Relaxed point defects in La5Ge2Te2 (Cmce)

Each is one defect in a periodic cell, named by the atoms that it adds and removes. Nearby atoms may have rearranged, and its site needn't be the most stable one. Unless it was free, the lattice is the bulk crystal's, which may come from another functional.

One interstitial H atom (Ge8HLa20Te8), relaxed in r2SCAN+rVV10 with the lattice free:
37
Lattice="-16.1227 0.1639 0.068 16.207 -8.4795 -0.048 16.0876 -0.1839 8.2805" pbc="T T T"
La 16.216 -8.473 -0.002
Te 3.38 -8.319 0.023
Te -3.258 -0.031 0.022
Ge -8.069 -1.231 1.218
La 10.183 -7.178 1.265
Ge 0.066 -5.347 1.253
La 6.113 -7.044 1.41
La -1.993 -2.822 1.379
La 2.091 -2.777 1.407
La 14.161 -7.16 2.793
La 18.27 -7.085 2.812
La 6.062 -3.17 2.792
La 10.128 -2.975 2.785
Ge 8.313 -5.541 2.939
Ge 0.016 -1.184 3.013
H 5.507 -5.469 3.053
Te 12.858 -4.354 4.126
La 16.092 -4.316 4.148
Te 4.756 -0.277 4.07
La 8.04 -0.218 4.112
Te -4.803 -0.006 4.208
Te 3.2 -4.094 4.322
Ge 16.157 -7.29 5.327
Ge 8.039 -3.153 5.336
La 5.997 -5.73 5.351
La 10.122 -5.687 5.474
La -2.047 -1.377 5.545
La 1.956 -1.298 5.581
La 10.044 -1.535 6.937
Ge 24.192 -7.463 7.029
La 14.106 -5.711 6.977
La 18.134 -5.686 7.001
La 5.988 -1.527 6.955
Ge 16.111 -3.151 7.139
Te 20.919 -4.475 8.224
La 24.193 -4.53 8.205
Te 11.346 -4.337 8.294

One Te vacancy (Ge12La30Te11), relaxed in r2SCAN+rVV10:
53
Lattice="0 -8.2971 8.3738 8.0163 12.4456 0 -8.0163 12.4456 0" pbc="T T T"
Te 3.241 8.293 0.013
La -7.762 12.446 0
Te 4.853 12.446 0
Te -3.268 16.569 0.009
La -0.009 16.593 0.003
Ge 0.004 2.939 1.191
Ge -0.015 11.257 1.187
Ge -0.009 19.538 1.204
La -2.025 5.487 1.336
La 6.002 9.649 1.34
La -2.077 13.735 1.319
La 2.047 13.777 1.323
La 2.015 5.477 1.356
La -6.006 9.624 1.356
La -2.008 1.347 2.843
La 2 9.628 2.839
La -2.048 9.657 2.825
La 2.013 17.932 2.845
La 1.996 1.376 2.917
Ge -0.046 15.358 2.94
La -2.013 17.918 2.85
Ge 0.004 -1.183 2.97
Ge -0.02 7.102 2.99
La 0.001 -4.149 4.187
Te -3.257 4.149 4.184
La -0.005 4.154 4.198
Te 3.254 4.17 4.214
Te -4.761 8.297 4.187
Te 4.766 8.297 4.187
Te -3.257 12.446 4.19
La -0.005 12.44 4.176
Te 3.254 12.424 4.16
Ge -0.046 1.237 5.433
Ge -0.02 9.492 5.384
Ge 0.004 17.777 5.404
La -2.013 -1.323 5.524
La 2.013 -1.338 5.529
La -2.048 6.938 5.549
La 2 6.966 5.534
La -2.008 15.248 5.531
La 1.996 15.218 5.457
La 6.002 6.945 7.034
La -6.006 6.97 7.018
La -2.025 11.108 7.038
La 2.015 11.118 7.018
La 2.047 2.817 7.051
La -2.077 2.859 7.055
Ge -0.009 -2.944 7.17
Ge -0.015 5.337 7.186
Ge 0.004 13.655 7.183
Te -3.268 0.025 8.365
La -0.009 0.001 8.371
Te 3.241 8.301 8.36
